Relaxed structures: In(101) on ZrSiO4(100) (zircon structure)

The metal film is strained to fit the substrate, and the learned potential PET-MAD placed it. DFT then relaxed the substrate's upper half and the film's two nearest planes, with the rest of the film rigid.

The strained film alone (52 In atoms), relaxed in r2SCAN+rVV10:
52
Lattice="5.9825 6.6074 0 -11.9649 6.6074 0 0 0 30.6858" pbc="T T F"
In -3.813 2.651 17.018
In -5.683 5.224 17.021
In -2.464 5.729 17.006
In 0.743 6.232 17.023
In -7.548 7.696 17
In -1.045 8.76 16.991
In -6.155 10.737 17.022
In -0.675 3.157 17.061
In 2.56 3.651 17.062
In 3.978 6.675 17.056
In -10.804 7.222 17.096
In -4.284 8.271 17.069
In -2.915 11.302 17.057
In -1.047 6.506 19.739
In -6.106 8.551 19.728
In 0.346 9.57 19.718
In -0.594 0.935 19.771
In -2.422 3.465 19.754
In 0.805 3.979 19.784
In 4.018 4.48 19.765
In -7.47 5.496 19.764
In -4.256 5.996 19.767
In 2.164 7.019 19.773
In -9.303 8.033 19.761
In -2.875 9.05 19.781
In -4.739 11.582 19.767
In -2.455 1.587 22.373
In 0.766 2.095 22.373
In -4.296 4.128 22.373
In -1.075 4.636 22.373
In 2.147 5.144 22.373
In -9.358 6.161 22.373
In -6.137 6.669 22.373
In -2.915 7.177 22.373
In 0.306 7.686 22.373
In -7.977 9.21 22.373
In -4.756 9.719 22.373
In -1.535 10.227 22.373
In -6.597 12.26 22.373
In -1.07 2.657 25.072
In 2.151 3.166 25.072
In -6.132 4.69 25.072
In -2.911 5.199 25.072
In 0.31 5.707 25.072
In 3.532 6.215 25.072
In -11.194 6.723 25.072
In -7.973 7.232 25.072
In -4.752 7.74 25.072
In -1.53 8.248 25.072
In 1.691 8.756 25.072
In -6.593 10.281 25.072
In -3.371 10.789 25.072

The substrate's slab alone (72 O, 18 Si and 18 Zr atoms), relaxed in r2SCAN+rVV10:
108
Lattice="5.9825 6.6074 0 -11.9649 6.6074 0 0 0 30.6858" pbc="T T F"
O -8.482 4.954 5.5
O -2.5 4.954 5.5
O 3.483 4.954 5.5
O -9.466 8.258 5.501
O -3.484 8.258 5.501
O 2.499 8.258 5.501
O -1.14 2.841 6.546
O -4.843 3.763 6.546
O 1.14 3.763 6.546
O -10.824 6.144 6.547
O -4.842 6.144 6.547
O 1.141 6.144 6.547
O -7.122 7.068 6.547
O -1.139 7.068 6.547
O 4.843 7.068 6.547
O -7.123 9.449 6.546
O -1.14 9.449 6.546
O -4.843 10.371 6.546
Si -2.278 1.65 6.563
Si -3.704 4.953 6.563
Si 2.279 4.953 6.563
Si -8.261 8.258 6.563
Si -2.278 8.258 6.563
Si -3.704 11.56 6.563
Zr 0.819 1.65 6.723
Zr -6.802 4.954 6.722
Zr -0.82 4.954 6.722
Zr -5.164 8.258 6.723
Zr 0.819 8.258 6.723
Zr -6.802 11.561 6.722
O -8.704 4.954 7.909
O -2.721 4.954 7.909
O 3.261 4.954 7.909
O -9.242 8.258 7.91
O -3.259 8.258 7.91
O 2.723 8.258 7.91
O 0.336 1.653 8.768
O -6.319 4.955 8.768
O -0.337 4.955 8.768
O -5.646 8.26 8.768
O 0.336 8.26 8.768
O -6.319 11.562 8.768
Si -0.748 1.652 9.986
O -1.819 2.87 9.986
O -4.164 3.737 9.986
O 1.819 3.737 9.986
Zr -8.226 4.955 9.986
Si -5.235 4.956 9.986
Zr -2.244 4.955 9.986
Si 0.748 4.956 9.986
Zr 3.739 4.956 9.986
O -10.146 6.174 9.986
O -4.164 6.174 9.986
O 1.819 6.174 9.986
O -7.801 7.041 9.986
O -1.819 7.041 9.986
O 4.164 7.041 9.986
Zr -9.722 8.259 9.986
Si -6.73 8.259 9.986
Zr -3.739 8.259 9.986
Si -0.748 8.259 9.986
Zr 2.243 8.259 9.986
O -7.801 9.478 9.986
O -1.819 9.478 9.986
O -4.164 10.345 9.986
Si -5.235 11.563 9.986
O 0.337 1.652 11.204
O -6.32 4.956 11.204
O -0.338 4.956 11.204
O -5.645 8.259 11.204
O 0.337 8.259 11.204
O -6.32 11.563 11.204
O -8.706 4.956 12.06
O -2.724 4.956 12.06
O 3.259 4.956 12.06
O -9.241 8.259 12.06
O -3.259 8.259 12.06
O 2.724 8.259 12.06
Zr 0.819 1.65 13.249
Zr -6.801 4.953 13.25
Zr -0.818 4.953 13.25
Zr -5.164 8.257 13.249
Zr 0.819 8.257 13.249
Zr -6.801 11.56 13.25
Si -2.278 1.65 13.406
O -1.14 2.841 13.423
O -4.843 3.764 13.422
O 1.139 3.764 13.422
Si -3.704 4.953 13.407
Si 2.279 4.953 13.407
O -10.824 6.144 13.424
O -4.841 6.144 13.424
O 1.141 6.144 13.424
O -7.123 7.067 13.425
O -1.14 7.067 13.425
O 4.842 7.067 13.425
Si -8.261 8.258 13.406
Si -2.278 8.258 13.406
O -7.122 9.448 13.423
O -1.14 9.448 13.423
O -4.843 10.371 13.422
Si -3.704 11.56 13.407
O -8.48 4.95 14.47
O -2.498 4.95 14.47
O 3.484 4.95 14.47
O -9.466 8.257 14.469
O -3.484 8.257 14.469
O 2.499 8.257 14.469

The strained film alone (52 In atoms), relaxed in r2SCAN+rVV10:
52
Lattice="5.9825 6.6074 0 -11.9649 6.6074 0 0 0 30.6858" pbc="T T F"
In -3.487 3.006 16.807
In -0.266 3.514 16.807
In 2.956 4.022 16.807
In -8.549 5.039 16.807
In -5.328 5.547 16.807
In -2.106 6.055 16.807
In 1.115 6.564 16.807
In 4.336 7.072 16.807
In -10.39 7.58 16.807
In -7.168 8.088 16.807
In -3.947 8.597 16.807
In -0.726 9.105 16.807
In -5.788 11.138 16.807
In -0.224 1.415 19.537
In -5.286 3.448 19.537
In -2.065 3.957 19.537
In 1.156 4.465 19.537
In 4.378 4.973 19.537
In -7.127 5.99 19.537
In -3.906 6.498 19.537
In -0.684 7.006 19.537
In 2.537 7.514 19.537
In -8.968 8.531 19.537
In -5.747 9.039 19.537
In -2.525 9.547 19.537
In -4.366 12.089 19.537
In -2.075 2.051 22.167
In 1.146 2.559 22.167
In -7.137 4.084 22.167
In -3.916 4.592 22.167
In -0.695 5.1 22.167
In 2.527 5.608 22.167
In -8.978 6.625 22.167
In -5.757 7.133 22.167
In -2.535 7.641 22.167
In 0.686 8.15 22.167
In -7.598 9.674 22.167
In -4.376 10.183 22.167
In -6.217 12.724 22.167
In -3.912 2.613 24.866
In -0.69 3.121 24.866
In 2.531 3.63 24.866
In -5.752 5.154 24.866
In -2.531 5.663 24.866
In 0.69 6.171 24.866
In 3.912 6.679 24.866
In -10.815 7.187 24.866
In -7.593 7.696 24.866
In -4.372 8.204 24.866
In -1.151 8.712 24.866
In -6.213 10.745 24.866
In -2.991 11.253 24.866
